Relaxed structures: Pnna SnWO4(010) on P63mc GaN(11-20)

1 cell of SnWO4(010) on 1 of GaN(11-20), with [001] along [0001]; the film is strained by +4.1% and −0.9% in the plane and −1.0% along its normal. The learned potential PET-MAD placed the film on the substrate, for up to three pairs of terminations. DFT then relaxed up to 6 Å on each side of the interface, with the rest of the substrate held and the rest of the film rigid, and the same atoms of each slab alone.

The interface (24 Ga, 24 N, 32 O, 8 Sn and 8 W atoms), relaxed in r2SCAN+rVV10:
96
Lattice="5.1828 0 0 0 5.512 0 0 0 56" pbc="T T F"
N 3.25 0.934 7.247
N 0.658 4.575 7.247
Ga 5.057 0.725 7.475
Ga 2.465 4.783 7.473
N 0.642 1.835 8.834
Ga 2.592 1.857 8.796
N 3.233 3.675 8.834
Ga 5.181 3.653 8.795
N 3.223 0.927 10.423
N 0.632 4.583 10.423
Ga 5.177 0.911 10.451
Ga 2.586 4.6 10.451
N 0.639 1.837 12.018
Ga 2.591 1.837 12.018
Ga 0 3.675 12.018
N 3.23 3.675 12.018
Ga 0 0.919 13.609
N 3.23 0.919 13.609
N 0.639 4.593 13.609
Ga 2.591 4.593 13.609
N 0.639 1.837 15.2
Ga 2.591 1.837 15.2
Ga 0 3.675 15.2
N 3.23 3.675 15.2
Ga 0 0.919 16.791
N 3.23 0.919 16.791
N 0.639 4.593 16.791
Ga 2.591 4.593 16.791
N 0.639 1.837 18.383
Ga 2.591 1.837 18.383
Ga 0 3.675 18.383
N 3.23 3.675 18.383
Ga 0 0.918 19.971
N 3.23 0.917 19.973
N 0.636 4.595 19.97
Ga 2.586 4.593 19.969
N 0.632 1.841 21.545
Ga 2.578 1.847 21.54
N 3.225 3.68 21.562
Ga 5.181 3.677 21.563
N 0.631 4.613 23.15
Ga 2.581 4.615 23.147
Ga 0.009 0.934 23.185
N 3.242 0.92 23.155
Ga 2.487 1.979 24.546
N 0.661 1.885 24.685
Ga 5.142 3.638 24.719
N 3.244 3.705 24.743
Sn 1.943 4.366 26.463
O 2.35 2.541 27.309
O 3.564 5.196 27.323
O 0.326 1.117 28.456
O 0.597 3.976 28.483
W 1.674 2.14 28.995
W 4.319 4.939 29.018
O 2.865 0.897 29.53
O 3.23 3.632 29.542
O 0.949 2.629 30.666
O 5.028 5.393 30.713
Sn 4.476 1.83 31.866
Sn 1.509 4.587 31.866
O 0.948 1.042 33.066
O 5.04 3.793 33.066
O 2.996 2.526 34.211
O 2.99 5.279 34.207
W 1.696 1.427 34.755
W 4.291 4.182 34.755
O 0.388 2.514 35.308
O 0.417 5.271 35.303
O 2.452 1.038 36.446
O 3.537 3.801 36.447
Sn 4.098 1.849 37.643
Sn 1.885 4.608 37.64
O 2.455 2.647 38.844
O 3.533 5.395 38.845
O 0.402 1.157 39.976
O 0.407 3.914 39.98
W 1.698 2.255 40.53
W 4.289 5.01 40.532
O 3.004 1.165 41.085
O 2.987 3.919 41.088
O 0.938 2.637 42.22
O 5.048 5.403 42.221
Sn 4.476 1.83 43.419
Sn 1.509 4.587 43.419
O 0.957 1.035 44.566
O 5.035 3.787 44.627
O 3.156 0.086 45.736
O 2.699 2.872 45.696
W 1.692 1.52 46.256
W 4.313 4.327 46.285
O 0.52 5.292 46.812
O 0.161 2.397 46.854
O 2.471 1.327 47.906
O 3.66 3.921 47.951
Sn 4.226 2.072 48.755

The strained slab of Pnna SnWO4(010) alone (32 O, 8 Sn and 8 W atoms), relaxed in r2SCAN+rVV10:
48
Lattice="5.1828 0 0 0 5.512 0 0 0 35.84" pbc="T T F"
Sn 1.736 4.364 6.834
O 2.325 2.522 7.607
O 3.514 5.095 7.643
O 0.302 1.103 8.713
O 0.627 4.006 8.716
W 1.664 2.098 9.266
W 4.275 4.905 9.305
O 2.834 0.825 9.816
O 3.274 3.55 9.862
O 0.93 2.628 10.916
O 5.027 5.391 10.985
Sn 4.466 1.819 12.141
Sn 1.499 4.577 12.141
O 0.938 1.032 13.34
O 5.031 3.782 13.34
O 2.986 2.515 14.486
O 2.98 5.269 14.481
W 1.687 1.416 15.029
W 4.281 4.171 15.03
O 0.378 2.503 15.583
O 0.408 5.26 15.578
O 2.442 1.027 16.721
O 3.527 3.79 16.722
Sn 4.088 1.838 17.918
Sn 1.876 4.598 17.915
O 2.445 2.636 19.119
O 3.524 5.384 19.12
O 0.392 1.146 20.251
O 0.398 3.903 20.255
W 1.689 2.244 20.805
W 4.279 4.999 20.807
O 2.994 1.154 21.36
O 2.977 3.908 21.363
O 0.928 2.626 22.495
O 5.039 5.392 22.496
Sn 4.466 1.819 23.694
Sn 1.499 4.577 23.694
O 0.947 1.024 24.84
O 5.025 3.776 24.902
O 3.146 0.076 26.01
O 2.689 2.861 25.97
W 1.682 1.51 26.53
W 4.303 4.316 26.56
O 0.152 2.386 27.128
O 0.511 5.281 27.087
O 2.462 1.316 28.181
O 3.65 3.91 28.225
Sn 4.216 2.061 29.03
